Relaxed point defects in Ti3NbC2 (R-3m)

Each is one defect in a periodic cell, named by the atoms that it adds and removes. Nearby atoms may have rearranged, and its site needn't be the most stable one. Unless it was free, the lattice is the bulk crystal's, which may come from another functional.

One interstitial B atom (BC24Nb12Ti36), relaxed in LDA with the lattice free:
73
Lattice="-3.0072 -1.7806 9.5856 -9.1511 -5.2652 -0.0273 0.0166 -10.5592 0.0282" pbc="T T T"
C -7.604 -7.926 0.043
C -4.534 -7.933 0.017
C -9.145 -5.27 0.025
C -6.08 -5.281 0.051
Ti -9.134 -14.047 1.133
Ti -7.6 -11.419 1.116
Ti -4.554 -11.437 1.113
Ti -6.059 -8.828 1.146
Ti -4.525 -6.164 1.144
Ti -1.511 -6.153 1.108
Ti -3.05 -3.533 1.104
Ti -1.538 -0.893 1.117
Nb -6.077 -14.046 1.2
Nb -9.165 -8.813 1.153
Nb -3.009 -8.806 1.187
Ti -7.626 -6.159 1.17
Nb -9.09 -15.812 3.591
Ti -4.579 -13.195 3.627
Ti -9.121 -10.578 3.611
Nb -6.095 -10.554 3.585
Ti -3.045 -10.532 3.625
Ti -7.582 -7.908 3.626
Ti -6.071 -5.268 3.64
Nb -3.027 -5.314 3.572
Ti -1.494 -2.641 3.573
Ti -7.593 -13.206 3.663
Ti -4.55 -7.923 3.658
Ti -1.504 -7.941 3.655
C -1.5 -11.433 4.728
C -9.126 -8.795 4.691
C -3.041 -3.52 4.692
C -9.125 -14.073 4.793
C -6.067 -14.072 4.802
C -7.61 -11.435 4.783
C -4.571 -11.427 4.755
C -6.086 -8.796 4.787
C -3.031 -8.806 4.796
C -4.552 -6.158 4.786
C -1.503 -6.177 4.773
C -7.598 -6.147 4.764
Ti -10.667 -9.634 5.835
Ti -9.17 -7.042 5.844
Ti -10.665 -14.966 5.886
Ti -7.588 -14.953 5.926
Ti -6.071 -12.308 5.912
Nb -3.008 -12.327 5.916
Ti -7.637 -9.66 5.887
Ti -4.557 -9.686 5.909
Ti -3.025 -7.046 5.916
Ti -4.545 -4.379 5.882
Nb -9.144 -12.307 5.953
Nb -6.09 -7.027 5.956
B -10.639 -7.923 7.151
Ti -9.087 -14.095 8.441
Ti -7.554 -11.455 8.448
Ti -10.597 -11.44 8.443
Nb -9.103 -8.813 8.441
Ti -6.041 -8.833 8.444
Nb -2.967 -8.833 8.404
Ti -7.583 -6.202 8.447
Ti -4.524 -6.188 8.431
Nb -6.038 -3.554 8.373
Ti -4.474 -11.481 8.47
Ti -10.612 -6.213 8.466
Ti -2.957 -3.539 8.484
C -12.138 -12.332 9.537
C -7.576 -4.423 9.542
C -10.608 -14.964 9.584
C -9.081 -12.335 9.561
C -6.025 -12.345 9.57
C -4.501 -9.706 9.573
C -6.045 -7.069 9.555
C -4.53 -4.434 9.565
